Relaxed structures: I4/mmm Na4OI2(001) on I41/amd ScVO4(110)

4 cells of Na4OI2(001) on 3 of ScVO4(110), with [100] along [1-10]; the film is strained by +4.1% and −0.3% in the plane and −0.9% along its normal. The learned potential PET-MAD placed the film on the substrate, for up to three pairs of terminations. DFT then relaxed up to 6 Å on each side of the interface, with the rest of the substrate held and the rest of the film rigid, and the same atoms of each slab alone.

The interface (24 I, 48 Na, 108 O, 24 Sc and 24 V atoms), relaxed in r2SCAN+rVV10:
228
Lattice="-8.0754 5.1561 0 -0.9006 -10.3123 0 0 0 56" pbc="T T F"
O -2.234 -9.207 7.321
O -1.935 -6.25 7.318
O -4.626 -4.051 7.321
O -4.327 -1.094 7.318
O -7.017 1.105 7.321
O -6.718 4.062 7.318
V -2.093 -7.728 8.156
V -4.485 -2.572 8.156
V -6.876 2.584 8.156
Sc -6.131 -5.147 8.414
Sc -8.523 0.009 8.414
Sc -2.839 0.009 8.414
O -3.512 -8.028 9.126
O -0.689 -7.435 9.143
O -5.903 -2.872 9.126
O -3.081 -2.279 9.143
O -8.295 2.284 9.126
O -5.472 2.877 9.143
O -4.682 -5.574 9.778
O -7.585 -4.732 9.776
O -1.901 -4.732 9.776
O -7.073 -0.418 9.778
O -1.39 -0.418 9.778
O -4.293 0.424 9.776
Sc -4.936 -7.732 10.626
Sc -7.327 -2.576 10.626
Sc -1.643 -2.576 10.626
V -8.974 -5.155 10.681
V -3.29 -5.155 10.681
V -5.682 0.001 10.681
O -1.094 -8.915 11.608
O -3.093 -6.558 11.599
O -3.485 -3.759 11.608
O -5.485 -1.402 11.599
O -5.877 1.397 11.608
O -7.876 3.754 11.599
O -5.948 -6.576 12.141
O -6.317 -3.738 12.137
O -0.633 -3.738 12.137
O -8.339 -1.42 12.141
O -2.656 -1.42 12.141
O -3.025 1.418 12.137
Sc -2.096 -7.734 13.065
V -6.134 -5.156 13.065
V -0.45 -5.156 13.065
Sc -4.488 -2.578 13.065
V -2.842 0 13.065
Sc -6.88 2.578 13.065
O -7.502 -5.579 13.991
O -1.818 -5.579 13.991
O -4.766 -4.733 13.991
O -4.21 -0.423 13.991
O -7.158 0.423 13.991
O -1.474 0.423 13.991
O -3.57 -7.311 14.535
O -8.698 -3.001 14.535
O -3.014 -3.001 14.535
O -5.962 -2.155 14.535
O -0.278 -2.155 14.535
O -5.406 2.155 14.535
Sc -3.292 -5.156 15.461
V -7.33 -2.578 15.461
V -1.646 -2.578 15.461
Sc -5.684 0 15.461
Sc 0 0 15.461
V -4.038 2.578 15.461
O -5.13 -6.315 16.386
O -7.138 -3.997 16.386
O -1.454 -3.997 16.386
O -7.522 -1.159 16.386
O -1.838 -1.159 16.386
O -3.846 1.159 16.386
O -1.905 -9.153 16.931
O -2.288 -6.315 16.931
O -4.296 -3.997 16.931
O -4.68 -1.159 16.931
O -6.688 1.159 16.931
O -7.071 3.997 16.931
V -2.096 -7.734 17.856
Sc -6.134 -5.156 17.856
Sc -0.45 -5.156 17.856
V -4.488 -2.578 17.856
Sc -2.842 0 17.856
V -6.88 2.578 17.856
O -3.464 -8.157 18.781
O -0.728 -7.311 18.781
O -5.856 -3.001 18.781
O -3.12 -2.155 18.781
O -8.248 2.155 18.781
O -5.511 3.001 18.781
O -4.66 -5.579 19.326
O -7.608 -4.733 19.326
O -1.924 -4.733 19.326
O -7.052 -0.423 19.326
O -1.368 -0.423 19.326
O -4.316 0.423 19.326
V -3.292 -5.156 20.251
Sc -7.33 -2.578 20.251
Sc -1.646 -2.578 20.251
V -5.684 0 20.251
V 0 0 20.251
Sc -4.038 2.578 20.251
O -1.089 -8.89 21.178
O -3.141 -6.596 21.163
O -3.477 -3.741 21.182
O -5.514 -1.44 21.156
O -5.862 1.415 21.19
O -7.908 3.728 21.179
O -8.304 -1.323 21.614
O -2.662 -1.348 21.631
O -5.99 -6.522 21.664
O -6.32 -3.758 21.749
O -0.657 -3.745 21.75
O -3.017 1.401 21.765
Sc -2.184 -7.771 22.634
V -0.456 -5.175 22.635
Sc -4.549 -2.601 22.626
Sc -6.906 2.578 22.644
V -6.161 -5.177 22.671
V -2.856 -0.038 22.666
O -1.91 -5.637 23.434
O -7.602 -5.512 23.524
O -4.329 -0.41 23.456
O -4.739 -4.778 23.58
O -1.474 0.34 23.635
O -7.123 0.43 23.557
O -8.654 -2.729 23.916
O -2.981 -2.626 23.968
O -5.349 2.63 24.072
O -5.901 -2.383 24.249
O -8.277 2.824 24.238
O -3.533 -7.564 24.287
Sc -3.353 -5.475 24.884
Sc -5.794 -0.343 24.89
Sc -0.087 -0.31 25.011
V -7.45 -2.695 25.072
V -1.722 -2.711 25.069
V -4.134 2.473 25.201
O -2.021 -4.211 25.823
O -7.418 -1.219 25.886
O -7.863 -4.086 26.022
O -4.626 0.983 25.965
O -4.787 -6.396 26.111
O -1.607 -1.345 26.087
I -4.849 -2.659 28.059
I -6.58 3.616 28.238
Na -4.188 -5.984 28.447
Na -8.062 -3.394 28.405
Na -1.662 -2.053 28.425
Na -5.522 0.57 28.429
I -2.261 1.232 28.384
I -0.835 -5.335 28.593
Na -2.046 -7.24 30.696
O -4.138 -5.925 30.695
Na -6.105 -4.66 30.695
Na -2.846 -4.021 30.671
O -8.061 -3.401 30.692
O -1.641 -2.063 30.697
Na -6.865 -1.43 30.654
Na -3.614 -0.783 30.685
Na -0.367 -0.15 30.661
O -5.601 0.497 30.687
Na -7.673 1.781 30.676
Na -4.401 2.43 30.718
Na -4.075 -5.946 32.938
Na -8.113 -3.368 32.938
Na -1.606 -2.079 32.938
Na -5.644 0.499 32.938
I -0.821 -5.301 33.069
I -4.859 -2.723 33.069
I -2.39 1.144 33.069
I -6.428 3.722 33.069
I -4.075 -5.945 36.134
I -8.113 -3.367 36.134
I -1.606 -2.078 36.134
I -5.643 0.5 36.134
Na -0.822 -5.301 36.265
Na -4.86 -2.724 36.265
Na -2.39 1.144 36.265
Na -6.428 3.722 36.265
Na -2.058 -7.234 38.505
O -0.821 -5.302 38.505
Na -6.095 -4.656 38.505
Na -2.841 -4.013 38.505
O -4.859 -2.724 38.505
Na -6.878 -1.435 38.505
Na -3.626 -0.789 38.505
Na -0.371 -0.146 38.505
O -2.39 1.143 38.505
Na -7.664 1.789 38.505
Na -4.409 2.432 38.505
O -6.428 3.721 38.505
Na -0.822 -5.302 40.744
Na -4.86 -2.724 40.744
Na -2.391 1.143 40.744
Na -6.428 3.721 40.744
I -4.075 -5.946 40.875
I -8.113 -3.368 40.875
I -1.606 -2.079 40.875
I -5.643 0.499 40.875
I -0.822 -5.3 43.941
I -4.859 -2.722 43.941
I -2.39 1.145 43.941
I -6.428 3.723 43.941
Na -4.075 -5.946 44.072
Na -8.113 -3.368 44.072
Na -1.606 -2.079 44.072
Na -5.644 0.499 44.072
Na -2.057 -7.241 46.305
O -4.07 -5.945 46.302
Na -6.095 -4.663 46.305
Na -2.836 -4.009 46.303
O -8.108 -3.367 46.302
O -1.601 -2.078 46.302
Na -6.874 -1.431 46.303
Na -3.626 -0.796 46.305
Na -0.367 -0.142 46.303
O -5.639 0.5 46.302
Na -7.663 1.782 46.305
Na -4.404 2.436 46.303
Na -4.074 -5.95 48.521
Na -8.111 -3.372 48.521
Na -1.604 -2.083 48.521
Na -5.642 0.495 48.521
I -0.822 -5.301 48.691
I -4.86 -2.723 48.691
I -2.39 1.144 48.691
I -6.428 3.722 48.691

The strained slab of I4/mmm Na4OI2(001) alone (24 I, 48 Na and 12 O atoms), relaxed in r2SCAN+rVV10:
84
Lattice="-8.0754 5.1561 0 -0.9006 -10.3123 0 0 0 33.6" pbc="T T F"
I -0.824 -5.312 6.613
I -4.861 -2.734 6.613
I -2.392 1.133 6.613
I -6.43 3.711 6.613
Na -4.077 -5.959 6.782
Na -8.115 -3.381 6.782
Na -1.608 -2.092 6.782
Na -5.645 0.486 6.782
Na -2.059 -7.247 9
O -4.077 -5.955 9.002
Na -6.097 -4.669 9
Na -2.843 -4.021 9.004
O -8.114 -3.377 9.002
O -1.607 -2.088 9.002
Na -6.881 -1.443 9.004
Na -3.627 -0.802 9
Na -0.374 -0.154 9.004
O -5.645 0.49 9.002
Na -7.665 1.776 9
Na -4.412 2.424 9.004
Na -4.078 -5.957 11.234
Na -8.116 -3.379 11.234
Na -1.609 -2.09 11.234
Na -5.646 0.489 11.234
I -0.824 -5.311 11.365
I -4.862 -2.733 11.365
I -2.392 1.134 11.365
I -6.43 3.712 11.365
I -4.077 -5.955 14.43
I -8.115 -3.377 14.43
I -1.608 -2.088 14.43
I -5.646 0.49 14.43
Na -0.824 -5.312 14.561
Na -4.862 -2.734 14.561
Na -2.393 1.133 14.561
Na -6.431 3.712 14.561
Na -2.06 -7.244 16.801
O -0.824 -5.312 16.801
Na -6.098 -4.666 16.801
Na -2.843 -4.024 16.801
O -4.862 -2.734 16.801
Na -6.881 -1.445 16.801
Na -3.628 -0.799 16.801
Na -0.374 -0.157 16.801
O -2.392 1.133 16.801
Na -7.666 1.779 16.801
Na -4.412 2.422 16.801
O -6.43 3.711 16.801
Na -0.825 -5.312 19.041
Na -4.862 -2.734 19.041
Na -2.393 1.133 19.041
Na -6.431 3.711 19.041
I -4.077 -5.956 19.171
I -8.115 -3.378 19.171
I -1.608 -2.089 19.171
I -5.646 0.489 19.171
I -0.824 -5.31 22.237
I -4.862 -2.732 22.237
I -2.393 1.135 22.237
I -6.43 3.713 22.237
Na -4.078 -5.956 22.368
Na -8.116 -3.378 22.368
Na -1.609 -2.089 22.368
Na -5.646 0.489 22.368
Na -2.059 -7.251 24.601
O -4.073 -5.955 24.598
Na -6.097 -4.673 24.601
Na -2.838 -4.019 24.599
O -8.111 -3.377 24.598
O -1.604 -2.088 24.598
Na -6.876 -1.441 24.599
Na -3.628 -0.806 24.601
Na -0.369 -0.152 24.599
O -5.641 0.49 24.598
Na -7.666 1.772 24.601
Na -4.407 2.426 24.599
Na -4.076 -5.96 26.817
Na -8.114 -3.382 26.817
Na -1.607 -2.093 26.817
Na -5.644 0.485 26.817
I -0.824 -5.311 26.987
I -4.862 -2.733 26.987
I -2.393 1.134 26.987
I -6.431 3.712 26.987
